Relaxed structures: Fm-3m Li2O(111) on R-3m YOF(0001)

4 cells of Li2O(111) on 3 of YOF(0001), with [1-10] along [10-10]; the film is strained by +1.6% and +1.6% in the plane and −0.6% along its normal. The learned potential PET-MAD placed the film on the substrate, for up to three pairs of terminations. DFT then relaxed up to 6 Å on each side of the interface, with the rest of the substrate held and the rest of the film rigid, and the same atoms of each slab alone.

The interface (18 F, 56 Li, 46 O and 18 Y atoms), relaxed in r2SCAN+rVV10:
138
Lattice="0 6.5576 0 -5.6791 -3.2788 0 0 0 50.4" pbc="T T F"
F -3.784 -2.182 6.995
F -5.676 1.097 6.995
F -1.891 1.097 6.995
Y -1.893 -1.093 8.057
Y -3.786 2.186 8.057
Y 0 2.185 8.057
O -3.784 0 8.628
O -5.678 3.279 8.628
O -1.892 3.279 8.628
O -1.893 -1.092 10.313
O -3.786 2.186 10.313
O 0.001 2.186 10.313
Y -3.787 0.001 10.876
Y -0.001 0.001 10.876
Y -1.894 3.279 10.876
F -3.786 -2.186 11.935
F -1.893 1.093 11.935
F 0 4.372 11.935
F -3.786 0 13.292
F 0 0 13.292
F -1.893 3.279 13.292
Y -3.786 -2.186 14.338
Y -1.893 1.093 14.338
Y 0 4.372 14.338
O -1.893 -1.093 14.894
O -3.786 2.186 14.894
O 0 2.186 14.894
O -3.786 -2.186 16.611
O -1.893 1.093 16.611
O 0 4.372 16.611
Y -1.893 -1.093 17.166
Y -3.786 2.186 17.166
Y 0 2.186 17.166
F -3.786 0 18.213
F 0 0 18.213
F -1.893 3.279 18.213
F -3.788 2.19 19.581
F -0.002 2.182 19.581
F -1.888 5.465 19.581
Y -3.786 0.001 20.633
Y 0 0 20.62
Y -1.892 3.279 20.633
O -3.779 -2.175 21.191
O -5.672 1.083 21.192
O -1.905 1.093 21.192
O -5.678 -3.278 22.837
O -3.786 0 22.926
O -1.892 3.279 22.884
Y -5.678 1.102 23.446
Y -1.884 1.089 23.447
Y -3.792 4.367 23.445
F -0.051 2.096 24.498
F -3.837 2.274 24.496
F -1.789 5.468 24.496
Li -0.792 1.711 26.466
Li -3.786 3.133 26.471
Li -1.058 5.012 26.473
Li -3.77 0.007 26.589
O -5.664 0.077 27.115
O -2.763 1.611 27.114
O -5.664 3.285 27.122
O -2.885 4.889 27.118
Li -4.691 -1.691 27.784
Li -1.842 0.059 27.783
Li -4.781 1.651 27.783
Li -1.877 3.285 27.751
Li -5.667 0.004 29.08
Li -2.825 1.651 29.079
Li -5.663 3.285 29.106
Li -2.821 4.924 29.08
O -4.719 -1.634 29.738
O -1.875 0.005 29.738
O -4.716 1.648 29.737
O -1.877 3.285 29.734
Li -3.769 0.006 30.385
Li -0.933 1.649 30.389
Li -3.765 3.286 30.39
Li -0.932 4.92 30.389
Li -4.716 -1.633 31.693
Li -1.877 0.006 31.693
Li -4.716 1.646 31.693
Li -1.877 3.285 31.693
O -3.77 0.007 32.347
O -0.93 1.646 32.347
O -3.77 3.285 32.347
O -0.93 4.925 32.347
Li -5.663 0.006 33.002
Li -2.823 1.646 33.002
Li -5.663 3.285 33.002
Li -2.823 4.925 33.002
Li -3.77 0.007 34.312
Li -0.93 1.646 34.312
Li -3.77 3.285 34.312
Li -0.93 4.925 34.312
O -5.663 0.006 34.967
O -2.823 1.646 34.967
O -5.663 3.285 34.967
O -2.823 4.925 34.967
Li -4.716 -1.633 35.622
Li -1.877 0.006 35.622
Li -4.716 1.646 35.622
Li -1.877 3.285 35.622
Li -5.663 0.006 36.932
Li -2.823 1.646 36.932
Li -5.663 3.285 36.932
Li -2.823 4.925 36.932
O -4.716 -1.633 37.587
O -1.877 0.006 37.587
O -4.716 1.646 37.587
O -1.877 3.285 37.587
Li -3.77 0.007 38.241
Li -0.93 1.646 38.241
Li -3.77 3.285 38.241
Li -0.93 4.925 38.241
Li -4.716 -1.635 39.538
Li -1.876 0.004 39.538
Li -4.716 1.644 39.538
Li -1.876 3.283 39.538
O -3.764 0.006 40.182
O -0.925 1.645 40.182
O -3.764 3.284 40.182
O -0.925 4.924 40.182
Li -5.663 0.003 40.83
Li -2.823 1.642 40.83
Li -5.663 3.281 40.83
Li -2.823 4.921 40.83
Li -3.767 0.005 42.133
Li -0.927 1.645 42.133
Li -3.767 3.284 42.133
Li -0.927 4.923 42.133
O -5.661 0.003 42.785
O -2.822 1.642 42.785
O -5.661 3.282 42.785
O -2.822 4.921 42.785
Li -4.716 -1.638 43.4
Li -1.876 0.002 43.4
Li -4.716 1.641 43.4
Li -1.876 3.281 43.4

The strained slab of Fm-3m Li2O(111) alone (56 Li and 28 O atoms), relaxed in r2SCAN+rVV10:
84
Lattice="0 6.5576 0 -5.6791 -3.2788 0 0 0 30.24" pbc="T T F"
Li -3.767 0.008 6.686
Li -0.928 1.647 6.686
Li -3.767 3.287 6.686
Li -0.928 4.926 6.686
O -5.658 0.007 7.301
O -2.818 1.646 7.301
O -5.658 3.286 7.301
O -2.818 4.925 7.301
Li -4.713 -1.632 7.954
Li -1.873 0.008 7.954
Li -4.713 1.647 7.954
Li -1.873 3.286 7.954
Li -5.66 0.007 9.256
Li -2.82 1.647 9.256
Li -5.66 3.286 9.256
Li -2.82 4.926 9.256
O -4.712 -1.632 9.906
O -1.872 0.007 9.906
O -4.712 1.647 9.906
O -1.872 3.286 9.906
Li -3.767 0.007 10.549
Li -0.927 1.647 10.549
Li -3.767 3.286 10.549
Li -0.927 4.926 10.549
Li -4.713 -1.632 11.846
Li -1.873 0.007 11.846
Li -4.713 1.647 11.846
Li -1.873 3.286 11.846
O -3.767 0.007 12.501
O -0.927 1.647 12.501
O -3.767 3.286 12.501
O -0.927 4.926 12.501
Li -5.66 0.007 13.156
Li -2.82 1.647 13.156
Li -5.66 3.286 13.156
Li -2.82 4.926 13.156
Li -3.767 0.007 14.465
Li -0.927 1.647 14.465
Li -3.767 3.286 14.465
Li -0.927 4.926 14.465
O -5.66 0.007 15.12
O -2.82 1.647 15.12
O -5.66 3.286 15.12
O -2.82 4.926 15.12
Li -4.713 -1.632 15.775
Li -1.873 0.007 15.775
Li -4.713 1.647 15.775
Li -1.873 3.286 15.775
Li -5.66 0.007 17.085
Li -2.82 1.647 17.085
Li -5.66 3.286 17.085
Li -2.82 4.926 17.085
O -4.713 -1.632 17.74
O -1.873 0.007 17.74
O -4.713 1.647 17.74
O -1.873 3.286 17.74
Li -3.767 0.007 18.395
Li -0.927 1.647 18.395
Li -3.767 3.286 18.395
Li -0.927 4.926 18.395
Li -4.713 -1.634 19.691
Li -1.873 0.005 19.691
Li -4.713 1.645 19.691
Li -1.873 3.284 19.691
O -3.761 0.007 20.335
O -0.922 1.646 20.335
O -3.761 3.285 20.335
O -0.922 4.925 20.335
Li -5.66 0.003 20.983
Li -2.82 1.643 20.983
Li -5.66 3.282 20.983
Li -2.82 4.922 20.983
Li -3.763 0.006 22.286
Li -0.924 1.645 22.286
Li -3.763 3.285 22.286
Li -0.924 4.924 22.286
O -5.658 0.004 22.939
O -2.819 1.643 22.939
O -5.658 3.283 22.939
O -2.819 4.922 22.939
Li -4.713 -1.637 23.554
Li -1.873 0.003 23.554
Li -4.713 1.642 23.554
Li -1.873 3.282 23.554
